Relaxed surfaces of ScLuAg6Sb4S12 (R3)

Miller indices refer to the conventional cell with roughly a = 6.9 Å, c = 43.7 Å. A slab's termination, or an adsorbate's site, needn't be the most stable one. Unless it was free, the lattice is the bulk crystal's, which may come from another functional.

A (01-12) slab (12 Ag, 2 Lu, 24 S, 8 Sb and 2 Sc atoms), relaxed in r2SCAN+rVV10 with the first 14 atoms held:
48
Lattice="6.9398 0 0 0 15.106 0 0 0 27.9883" pbc="T T F"
S 5.602 13.306 12.412
S 2.147 5.667 12.469
Sb 0 6.901 13.001
Sb 3.47 14.55 13.028
S 0.825 0.862 13.415
S 4.369 8.48 13.46
Ag 3.464 10.628 13.837
Ag 6.911 3.007 13.888
S 6.027 5.1 14.531
S 2.632 12.711 14.573
Sb 3.47 6.707 15.026
Sb 0 14.158 14.998
S 4.79 0.253 15.627
S 1.305 7.898 15.572
S 4.32 2.976 8.098
S 2.136 6.948 8.849
Ag 2.871 4.703 8.856
Sb 3.488 0.983 9.184
Sb 6.895 8.017 9.404
S 1.212 1.802 9.797
S 4.461 9.731 9.834
Ag 5.499 3.841 10.227
S 5.641 6.237 10.826
Ag 2.666 11.223 10.823
Lu 3.253 7.832 11.048
S 2.083 13.604 11.079
S 4.818 1.48 11.223
Ag 1.47 3.709 11.239
Sc 0.058 0.013 11.281
S 0.944 9.223 11.312
Ag 5.426 11.055 11.598
Ag 5.02 2.56 16.299
S 2.523 4.346 16.669
Sc 3.407 13.525 16.72
Ag 1.981 9.874 16.768
S 5.596 12.079 16.782
S 1.399 15.076 16.932
Lu 0.212 5.711 16.962
Ag 0.81 2.345 17.193
S 4.774 7.331 17.2
Ag 4.903 9.724 17.814
S 5.938 3.813 18.153
S 2.257 11.764 18.221
Sb 3.504 5.53 18.593
Sb 6.916 12.582 18.824
S 1.327 6.6 19.16
Ag 0.599 8.852 19.152
S 6.102 10.59 19.922

A (2-1-16) slab (24 Ag, 4 Lu, 48 S, 16 Sb and 4 Sc atoms), relaxed in r2SCAN+rVV10 with the first 42 atoms held:
96
Lattice="12.0202 0 0 4.0067 16.1338 0 0 0 26.8051" pbc="T T F"
S 8.277 15.797 11.735
S 6.196 7.676 11.777
S 15.738 15.816 11.774
S 13.787 7.714 11.857
S 10.068 7.852 12.147
Sb 4.007 9.762 12.249
Ag 8.918 13.57 12.184
S 12.045 16.012 12.186
Sc 6.01 1.494 12.345
Sb 2.003 1.6 12.294
Ag 6.929 5.486 12.269
Lu 8.013 9.564 12.343
Sb 10.017 1.469 12.356
Ag 12.989 5.572 12.45
Sb 12.02 9.447 12.399
S 4.01 3.151 12.469
S 5.987 11.317 12.504
Ag 14.939 13.706 12.47
S 14.258 11.474 12.834
S 7.725 3.364 12.916
S 12.306 3.366 12.92
S 9.806 11.492 12.871
Ag 10.132 6.257 13.887
Ag 12.203 14.381 13.885
S 5.722 1.175 14.907
S 10.28 1.156 14.867
S 12.206 9.169 14.91
S 7.777 9.207 14.99
S 2.029 1.371 15.318
S 4.058 9.345 15.28
Ag 14.929 15.063 15.317
Sb 8.013 3.093 15.426
Ag 12.94 6.979 15.402
Sb 10.017 11.255 15.381
Sb 4.007 2.962 15.489
Sc 12.02 2.987 15.477
Sb 6.01 10.939 15.532
Lu 14.024 11.057 15.475
S 10.02 4.644 15.601
Ag 6.979 7.065 15.582
S 11.997 12.81 15.637
Ag 8.929 15.199 15.602
S 12.068 6.052 8.914
S 4.073 6.277 8.922
S 14.119 14.186 8.919
S 8.037 6.106 9.03
S 9.998 14.195 8.976
S 6.015 14.442 8.953
S 10.102 1.664 9.25
Ag 10.293 4.2 9.29
Sb 6.116 7.708 9.283
S 12.089 9.774 9.271
Ag 12.339 12.316 9.319
Sb 8.1 15.839 9.251
Lu 13.956 7.834 9.354
Sb 10.123 8.128 9.428
Sc 15.932 15.932 9.373
Sb 8.112 0.049 9.482
Ag 3.213 12.2 9.636
Ag 1.164 4.083 9.677
S 3.776 9.857 9.72
S 8.332 9.881 9.728
Ag 9.291 12.071 9.726
S 1.712 1.742 9.764
S 6.336 1.82 9.814
Ag 7.306 3.996 9.786
Ag 3.934 4.742 10.721
Ag 5.965 12.885 10.733
S 8.146 12.974 15.51
S 6.187 4.853 15.564
S 1.841 4.821 15.903
S 3.903 12.943 15.901
Ag 4.122 7.817 17.069
Ag 6.135 15.948 17.08
Ag 11.167 0.581 17.884
S 11.714 2.866 17.932
S 4.328 2.813 17.961
Ag 13.222 8.641 17.954
S 6.248 10.838 18.012
S 13.721 10.938 18.029
Ag 5.063 0.563 18.088
Sc 6.046 4.796 18.059
Ag 7.011 8.59 18.108
Lu 8.004 12.913 18.091
S 7.941 3.055 18.248
S 9.955 11.108 18.23
Sb 9.764 4.717 18.295
Sb 1.901 4.858 18.427
S 12.205 6.579 18.44
Sb 11.759 12.777 18.362
Sb 3.855 12.992 18.427
S 14.126 14.674 18.386
S 7.793 6.445 18.629
S 9.861 14.578 18.685
S 4.034 6.215 18.777
S 5.949 14.4 18.835

A (0 1 -1 11) slab (24 Ag, 4 Lu, 48 S, 16 Sb and 4 Sc atoms), relaxed in r2SCAN+rVV10 with the first 36 atoms held:
96
Lattice="6.9398 0 0 3.4699 26.4152 0 0 0 28.182" pbc="T T F"
S 5.617 9.727 11.806
Lu 6.94 12.049 12.023
S 8.245 14.379 12.297
S 0.825 0.473 12.669
S 9.116 21.741 12.676
Sb 3.47 24.484 12.67
Ag 3.464 17.576 12.786
Ag 1.649 4.119 12.889
Ag 5.319 4.16 12.862
S 2.557 7.943 12.985
Sb 3.47 10.306 13.018
S 4.735 13.079 13.156
S 5.602 20.53 13.476
Sc 6.94 22.748 13.676
S 8.26 24.974 13.934
S 5.705 6.032 14.248
Ag 6.911 1.777 14.437
Sb 6.94 8.827 14.415
S 7.839 11.193 14.402
Ag 5.366 14.845 14.592
Ag 8.52 14.836 14.597
S 2.632 18.66 14.712
S 4.795 23.782 14.722
Sb 3.47 21.062 14.758
S 2.147 4.713 15.119
Lu 3.47 7.035 15.337
S 4.775 9.365 15.61
S 5.646 16.727 15.989
Sb 6.94 19.47 15.984
S 7.765 21.874 15.983
Ag 6.934 12.562 16.1
Ag 8.589 25.52 16.203
Ag 5.319 25.561 16.176
S 6.027 2.929 16.298
Sb 6.94 5.292 16.332
S 1.265 8.065 16.469
S 7.029 22.484 7.37
S 5.541 16.417 7.68
Sb 6.52 18.689 7.889
Ag 6 24.572 8.124
S 6.01 2.339 8.181
S 2.208 14.946 8.451
S 7.677 7.536 8.631
Sb 7.035 4.896 8.726
Ag 8.588 23.698 8.693
S 4.493 19.602 8.962
Lu 3.461 17.127 9.173
S 2.193 0.304 9.288
Sb 3.868 2.906 9.25
Ag 7.377 10.189 9.382
S 4.758 5.478 9.534
S 6.233 12.73 9.541
Ag 6.351 21.933 9.632
Sb 7.049 15.087 9.656
S 7.976 18.179 9.834
Ag 5.78 7.987 10.14
S 9.137 25.491 10.172
Sc 6.934 1.281 10.34
S 1.157 3.678 10.632
Ag 1.715 7.726 10.764
S 2.272 11.062 10.937
Sb 3.472 13.778 11.074
Ag 8.421 20.115 11.119
S 4.51 16.161 11.261
Ag 4.96 19.936 11.276
S 6.026 23.597 11.438
Sb 6.93 25.934 11.389
S 4.707 2.284 11.472
Ag 4.076 6.397 11.74
S 2.056 15.515 16.843
Sc 3.398 17.768 17.078
S 4.719 19.986 17.19
Ag 4.41 10.966 17.607
Ag 7.11 23.554 17.628
S 2.318 0.85 17.735
S 4.33 6.105 17.703
S 5.541 13.66 17.678
Sb 3.336 3.734 17.818
S 2.04 11.864 17.973
Ag 7.502 9.651 18.123
S 8.201 18.93 18.105
Sb 6.351 16.068 18.272
S 9.333 25.883 18.447
Lu 6.893 1.964 18.451
Ag 5.006 8.248 18.62
Ag 5.131 21.772 18.717
Sb 2.853 14.281 18.901
S 1.26 4.156 19.012
Sc 6.987 12.387 19.243
Ag 7.806 21.134 19.173
S 4.147 16.748 19.277
Sb 3.813 0.123 19.594
S 5.746 10.307 19.729
S 4.692 2.568 19.805
S 6.609 23.214 19.957
S 7.841 14.36 20.416
